Relaxed structures: RbBaRhF6

The amount of Cl in RbBaRhF6 was varied, by putting it in place of one F atom in cells of 36 and 9 atoms. In each cell the atoms and the lattice relaxed.

RbBaRhF6 (F-43m), relaxed in SOGGA11 (VASP):
{"group": "F-43m", "cell": {"a": 9.139}, "sites": [["Ba", "4b", 0, 0, 0.5], ["F", "24g", 0.0286, 0.25, 0.75], ["Rb", "4a", 0, 0, 0], ["Rh", "4d", 0.25, 0.25, 0.75]]}

Cl substituting for F in RbBaRhF6 (F-43m), 4.17% Cl, relaxed in HSE06 (our DFT code):
{"group": "Cmm2", "cell": {"a": 12.005, "b": 12.012, "c": 8.383}, "sites": [["Ba", "4d", 0.2352, 0.5, 0.5027], ["Ba", "4e", 0, 0.2419, 0.9992], ["Cl", "2a", 0, 0, 0.4847], ["F", "2a", 0, 0, 0.9923], ["F", "2b", 0, 0.5, 0.515], ["F", "2b", 0, 0.5, 0.9839], ["F", "4c", 0.25, 0.25, 0.0142], ["F", "4c", 0.25, 0.25, 0.4832], ["F", "8f", 0.1141, 0.1178, 0.7612], ["F", "8f", 0.1168, 0.3855, 0.7485], ["F", "8f", 0.1256, 0.1443, 0.2413], ["F", "8f", 0.1423, 0.3737, 0.2537], ["Rb", "4d", 0.25, 0.5, 0.0019], ["Rb", "4e", 0, 0.2587, 0.4994], ["Rh", "2a", 0, 0, 0.7562], ["Rh", "2b", 0, 0.5, 0.7513], ["Rh", "4c", 0.25, 0.25, 0.2481]]}

Cl substituting for F in RbBaRhF6 (F-43m), 4.17% Cl, relaxed in PBEsol (our DFT code):
{"group": "Cmm2", "cell": {"a": 11.775, "b": 11.794, "c": 8.23}, "sites": [["Ba", "4d", 0.2444, 0.5, 0.9986], ["Ba", "4e", 0, 0.237, 0.498], ["Cl", "2b", 0, 0.5, 0.5187], ["F", "2a", 0, 0, 0.0106], ["F", "2a", 0, 0, 0.4895], ["F", "2b", 0, 0.5, 0.0033], ["F", "4c", 0.25, 0.25, 0.5121], ["F", "4c", 0.25, 0.25, 0.9909], ["F", "8f", 0.1172, 0.1192, 0.25], ["F", "8f", 0.1203, 0.3833, 0.2407], ["F", "8f", 0.1277, 0.1355, 0.7487], ["F", "8f", 0.1373, 0.3729, 0.7573], ["Rb", "4d", 0.2412, 0, 0.4989], ["Rb", "4e", 0, 0.2506, 0.9986], ["Rh", "2a", 0, 0, 0.2483], ["Rh", "2b", 0, 0.5, 0.2449], ["Rh", "4c", 0.25, 0.25, 0.7521]]}

Cl substituting for F in RbBaRhF6 (F-43m), 4.17% Cl, relaxed in r2SCAN (our DFT code):
{"group": "Cmm2", "cell": {"a": 11.839, "b": 11.876, "c": 8.264}, "sites": [["Ba", "4d", 0.2458, 0.5, 0.9986], ["Ba", "4e", 0, 0.2377, 0.4977], ["Cl", "2b", 0, 0.5, 0.5209], ["F", "2a", 0, 0, 0.009], ["F", "2a", 0, 0, 0.4873], ["F", "2b", 0, 0.5, 0.0048], ["F", "4c", 0.25, 0.25, 0.5125], ["F", "4c", 0.25, 0.25, 0.9908], ["F", "8f", 0.1173, 0.1183, 0.2481], ["F", "8f", 0.1194, 0.3831, 0.2422], ["F", "8f", 0.1291, 0.1347, 0.7494], ["F", "8f", 0.1364, 0.3711, 0.757], ["Rb", "4d", 0.2407, 0, 0.499], ["Rb", "4e", 0, 0.251, 0.9986], ["Rh", "2a", 0, 0, 0.2463], ["Rh", "2b", 0, 0.5, 0.2459], ["Rh", "4c", 0.25, 0.25, 0.7524]]}

Cl substituting for F in RbBaRhF6 (F-43m), 4.17% Cl, relaxed in SOGGA11 (VASP):
{"group": "Cmm2", "cell": {"a": 13.103, "b": 13.45, "c": 9.213}, "sites": [["Ba", "4d", 0.2111, 0.5, 0.4835], ["Ba", "4e", 0, 0.2078, 0.0181], ["Cl", "2a", 0, 0, 0.5349], ["F", "2a", 0, 0, 0.0093], ["F", "2b", 0, 0.5, 0.4945], ["F", "2b", 0, 0.5, 0.9342], ["F", "4c", 0.25, 0.25, 0.0301], ["F", "4c", 0.25, 0.25, 0.4685], ["F", "8f", 0.1033, 0.1118, 0.7953], ["F", "8f", 0.1144, 0.399, 0.71], ["F", "8f", 0.1286, 0.1564, 0.2421], ["F", "8f", 0.1542, 0.3694, 0.2565], ["Rb", "4d", 0.2283, 0.5, 0.9902], ["Rb", "4e", 0, 0.2444, 0.5145], ["Rh", "2a", 0, 0, 0.7855], ["Rh", "2b", 0, 0.5, 0.7179], ["Rh", "4c", 0.25, 0.25, 0.2492]]}

Cl substituting for F in RbBaRhF6 (F-43m), 16.7% Cl, relaxed in HSE06 (our DFT code):
9
Lattice="-4.2507 -0.0409 4.4334 0 4.3925 4.3925 -4.2507 4.4334 -0.0409" pbc="T T T"
F -2.165 2.131 0.224
F -2.165 0.224 2.131
Rh -2.162 2.196 2.196
F -0.184 2.196 2.196
F -2.165 4.169 2.261
F -2.165 2.261 4.169
Rb -8.293 4.393 4.393
Ba -3.867 4.393 4.393
Cl -4.463 6.589 6.589

Cl substituting for F in RbBaRhF6 (F-43m), 16.7% Cl, relaxed in PBEsol (our DFT code):
9
Lattice="-4.1375 -0.0208 4.3523 0 4.3315 4.3315 -4.1375 4.3523 -0.0208" pbc="T T T"
F -2.09 2.106 0.189
F -2.09 0.189 2.106
Rh -2.101 2.166 2.166
F -0.114 2.166 2.166
F -2.09 4.142 2.226
F -2.09 2.226 4.142
Rb -8.105 4.331 4.331
Ba -3.836 4.331 4.331
Cl -4.377 6.497 6.497

Cl substituting for F in RbBaRhF6 (F-43m), 16.7% Cl, relaxed in r2SCAN (our DFT code):
9
Lattice="-4.0949 0.0035 4.3915 0 4.3949 4.3949 -4.0949 4.3915 0.0035" pbc="T T T"
F -2.046 2.158 0.215
F -2.046 0.215 2.158
Rh -2.056 2.197 2.197
F -0.066 2.197 2.197
F -2.046 4.18 2.237
F -2.046 2.237 4.18
Rb -8.064 4.395 4.395
Ba -3.897 4.395 4.395
Cl -4.35 6.592 6.592

Cl substituting for F in RbBaRhF6 (F-43m), 16.7% Cl, relaxed in SOGGA11 (VASP):
9
Lattice="-4.7147 -0.3213 4.8281 0 4.5069 4.5069 -4.7147 4.8281 -0.3213" pbc="T T T"
F -2.475 2.188 0.224
F -2.475 0.224 2.188
Rh -2.469 2.253 2.253
F -0.445 2.253 2.253
F -2.475 4.283 2.319
F -2.475 2.319 4.283
Rb -9.02 4.507 4.507
Ba -3.991 4.507 4.507
Cl -4.82 6.76 6.76
